Relaxed point defects in HfSi (Pnma)

Each is one defect in a periodic cell, named by the atoms that it adds and removes. Nearby atoms may have rearranged, and its site needn't be the most stable one. Unless it was free, the lattice is the bulk crystal's, which may come from another functional.

As in place of one Hf atom (AsHf23Si24), relaxed in r2SCAN:
48
Lattice="6.8684 -3.7717 -5.2262 13.7368 -7.5434 0 -6.8684 -7.5434 0" pbc="T T T"
As 0.8 -10.375 -5.119
Hf 8.061 -14.143 -4.601
Si 10.01 -16.018 -4.477
Hf 14.971 -14.095 -4.538
Si 10.009 -12.277 -4.47
Si 3.091 -12.22 -4.491
Si 16.913 -12.245 -4.482
Hf 8.092 -10.367 -4.546
Hf 14.962 -10.38 -4.549
Si 3.099 -8.504 -4.479
Si 10.034 -8.506 -4.489
Hf 8.1 -6.645 -4.536
Si 6.561 -12.216 -3.369
Si 13.428 -8.533 -3.368
Si 13.45 -12.256 -3.309
Si -0.218 -8.493 -3.343
Si 6.58 -8.49 -3.312
Hf 4.669 -6.586 -3.252
Hf 11.503 -6.605 -3.284
Si 6.646 -4.701 -3.343
Hf 11.528 -14.15 -3.238
Hf 4.658 -10.357 -3.248
Hf 11.509 -10.397 -3.234
Hf 4.632 -2.815 -3.233
Si 7.073 -14.144 -2.123
Hf 9.081 -15.999 -1.926
Hf 2.24 -12.273 -1.935
Hf 9.076 -12.285 -1.916
Si 0.307 -10.372 -1.904
Si 7.18 -10.374 -1.855
Si 14.054 -10.373 -1.852
Hf 2.243 -8.472 -1.927
Hf 9.114 -8.492 -1.936
Si 0.306 -6.596 -1.864
Si 7.162 -6.607 -1.865
Hf 2.25 -4.714 -1.939
Hf 5.683 -12.272 -0.653
Si 3.741 -10.377 -0.715
Si 10.607 -10.384 -0.68
Hf -1.197 -8.491 -0.655
Hf 12.555 -8.472 -0.658
Si -3.098 -6.591 -0.692
Si 3.741 -6.614 -0.703
Si 10.605 -6.597 -0.713
Hf 5.658 -4.715 -0.657
Si 3.728 -2.812 -0.695
Hf 5.669 -8.498 -0.629
Hf -1.18 -4.704 -0.63

As in place of one Si atom (AsHf24Si23), relaxed in r2SCAN:
48
Lattice="6.8684 -3.7717 -5.2262 13.7368 -7.5434 0 -6.8684 -7.5434 0" pbc="T T T"
Hf 14.945 -14.128 -4.575
Hf 1.192 -10.371 -4.552
Hf 8.071 -10.37 -4.572
Hf 14.947 -10.372 -4.572
Hf 8.081 -6.612 -4.576
Si 10.018 -16.037 -4.496
Hf 8.104 -14.144 -4.522
Si 3.134 -12.257 -4.499
Si 16.884 -12.255 -4.498
Si 10.006 -12.249 -4.499
Si 3.129 -8.487 -4.501
Si 10.009 -8.491 -4.5
Si -0.321 -8.423 -3.385
Si 6.551 -4.777 -3.383
Hf 11.496 -14.127 -3.263
Si 6.571 -12.258 -3.347
Si 13.438 -12.25 -3.346
Hf 4.633 -10.372 -3.269
Hf 11.509 -10.368 -3.271
Si 6.569 -8.493 -3.346
Si 13.444 -8.487 -3.346
Hf 4.63 -6.613 -3.269
Hf 11.51 -6.601 -3.274
Hf 4.662 -2.829 -3.262
Hf 9.097 -16.035 -1.953
Hf 2.248 -12.281 -1.955
Hf 9.091 -12.254 -1.954
Hf 2.241 -8.466 -1.958
Hf 9.101 -8.488 -1.957
Hf 2.232 -4.716 -1.958
Si 7.165 -14.146 -1.876
Si 7.159 -10.368 -1.89
Si 14.033 -10.377 -1.89
Si 0.294 -6.595 -1.89
Si 7.168 -6.606 -1.889
As 0.335 -10.372 -1.819
Hf 5.658 -12.257 -0.669
Si 3.731 -10.369 -0.721
Si 10.598 -10.375 -0.728
Hf -1.22 -8.466 -0.657
Hf 5.658 -8.48 -0.661
Hf 12.53 -8.495 -0.669
Si -3.155 -6.596 -0.721
Si 3.727 -6.599 -0.725
Si 10.607 -6.608 -0.724
Hf -1.213 -4.721 -0.661
Hf 5.656 -4.736 -0.656
Si 3.734 -2.83 -0.725

One interstitial N atom (Hf24NSi24), relaxed in r2SCAN with the lattice free:
49
Lattice="-6.9321 0.0168 5.2307 -13.8757 0.0079 -0.0155 0.0064 -11.2741 -0.0278" pbc="T T T"
Hf -5.679 -10.325 0.543
Hf -12.647 -10.319 0.599
Si -10.75 -8.444 0.561
Hf -12.651 -6.538 0.626
Hf -5.72 -6.53 0.586
Hf -12.651 -2.797 0.609
Hf -5.734 -2.807 0.614
Si -3.806 -8.415 0.749
Si -10.691 -4.691 0.709
Si -3.777 -4.643 0.709
Si -10.704 -0.915 0.693
Si -3.77 -0.947 0.69
Hf -16.135 -10.301 1.84
Si -14.201 -8.42 1.848
Si -7.11 -8.438 1.786
Si -14.185 -4.655 1.841
Si -14.186 -0.921 1.833
Hf -9.158 -10.255 1.88
Hf -16.136 -6.541 1.908
Si -7.268 -4.69 1.864
Hf -16.125 -2.791 1.922
Hf -9.191 -2.799 1.924
Si -7.233 -0.923 1.852
Hf -9.205 -6.687 1.971
Hf -11.754 -8.414 3.171
Hf -4.665 -8.416 3.228
Hf -11.645 -4.668 3.234
Hf -4.697 -4.662 3.248
Hf -11.637 -0.896 3.237
Hf -4.694 -0.929 3.234
Si -13.621 -10.327 3.265
Si -6.603 -10.31 3.27
N -9.704 -8.686 3.305
Si -13.624 -6.509 3.302
Si -6.619 -6.549 3.301
Si -13.579 -2.782 3.299
Si -6.651 -2.793 3.317
Si -17.045 -10.319 4.393
Si -17.043 -6.522 4.448
Si -10.119 -10.268 4.455
Hf -15.108 -8.423 4.533
Hf -8.041 -8.428 4.534
Hf -15.101 -4.647 4.542
Si -17.053 -2.787 4.468
Si -10.107 -2.777 4.465
Hf -15.101 -0.919 4.533
Hf -8.169 -0.887 4.538
Si -10.15 -6.477 4.559
Hf -8.157 -4.673 4.552
